Relaxed structures: InAsO4

In InAsO4, every As atom was replaced by Sb or Bi. Each began in the structure of InAsO4, and the atoms and the lattice relaxed within its symmetry.

InAsO4 (Cmcm), relaxed in MS-PBEl (VASP):
{"group": "Cmcm", "cell": {"a": 5.639, "b": 8.379, "c": 6.963}, "sites": [["As", "4c", 0, 0.3511, 0.75], ["In", "4a", 0, 0, 0], ["O", "8f", 0, 0.2495, 0.54], ["O", "8g", 0.2488, 0.0265, 0.25]]}

InAsO4 (Cmcm), relaxed in WC (SIESTA):
{"group": "Cmcm", "cell": {"a": 5.635, "b": 8.033, "c": 6.973}, "sites": [["As", "4c", 0, 0.3602, 0.75], ["In", "4a", 0, 0, 0], ["O", "8f", 0, 0.2631, 0.5325], ["O", "8g", 0.2456, 0.0113, 0.25]]}

InSbO4 (Cmcm), relaxed in MS-PBEl (VASP):
{"group": "Cmcm", "cell": {"a": 5.91, "b": 8.858, "c": 6.935}, "sites": [["In", "4a", 0, 0, 0], ["O", "8f", 0, 0.2373, 0.5176], ["O", "8g", 0.2409, 0.0199, 0.25], ["Sb", "4c", 0, 0.3469, 0.75]]}

InBiO4 (Cmcm), relaxed in MS-PBEl (VASP):
{"group": "Cmcm", "cell": {"a": 5.972, "b": 9.317, "c": 6.864}, "sites": [["Bi", "4c", 0, 0.3401, 0.75], ["In", "4a", 0, 0, 0], ["O", "8f", 0, 0.2279, 0.5012], ["O", "8g", 0.2383, 0.0145, 0.25]]}

InBiO4 (Cmcm), relaxed in WC (SIESTA):
{"group": "Cmcm", "cell": {"a": 5.861, "b": 9.377, "c": 6.732}, "sites": [["Bi", "4c", 0, 0.336, 0.75], ["In", "4a", 0, 0, 0], ["O", "8f", 0, 0.2278, 0.012], ["O", "8g", 0.2443, 0.0066, 0.25]]}

InSbO4 (Cmcm), held on the lattice of InAsO4, relaxed in HSE06 (our DFT code):
{"group": "Cmcm", "cell": {"a": 5.574, "b": 8.292, "c": 6.882}, "sites": [["In", "4a", 0, 0, 0], ["O", "8f", 0, 0.2503, 0.5117], ["O", "8g", 0.2375, 0.0066, 0.25], ["Sb", "4c", 0, 0.3514, 0.75]]}

InSbO4 (Cmcm), held on the lattice of InAsO4, relaxed in PBEsol (our DFT code):
{"group": "Cmcm", "cell": {"a": 5.587, "b": 8.212, "c": 6.876}, "sites": [["In", "4a", 0, 0, 0], ["O", "8f", 0, 0.2551, 0.5053], ["O", "8g", 0.2371, 0.0008, 0.25], ["Sb", "4c", 0, 0.3524, 0.75]]}

InSbO4 (Cmcm), held on the lattice of InAsO4, relaxed in r2SCAN (our DFT code):
{"group": "Cmcm", "cell": {"a": 5.587, "b": 8.201, "c": 6.862}, "sites": [["In", "4a", 0, 0, 0], ["O", "8f", 0, 0.255, 0.5072], ["O", "8g", 0.2369, 0.0021, 0.25], ["Sb", "4c", 0, 0.3537, 0.75]]}

InSbO4 (Cmcm), held on the lattice of InAsO4, relaxed in MS-PBEl (VASP):
{"group": "Cmcm", "cell": {"a": 5.64, "b": 8.378, "c": 6.962}, "sites": [["In", "4a", 0, 0, 0], ["O", "8f", 0, 0.2514, 0.5083], ["O", "8g", 0.2373, 0.0055, 0.25], ["Sb", "4c", 0, 0.3504, 0.75]]}

InSbO4 (Cmcm), held on the lattice of InAsO4, relaxed in WC (SIESTA):
{"group": "Cmcm", "cell": {"a": 5.634, "b": 8.042, "c": 6.968}, "sites": [["In", "4a", 0, 0, 0], ["O", "8f", 0, 0.2649, 0.0005], ["O", "8g", 0.234, 0.0097, 0.75], ["Sb", "4c", 0, 0.3571, 0.75]]}
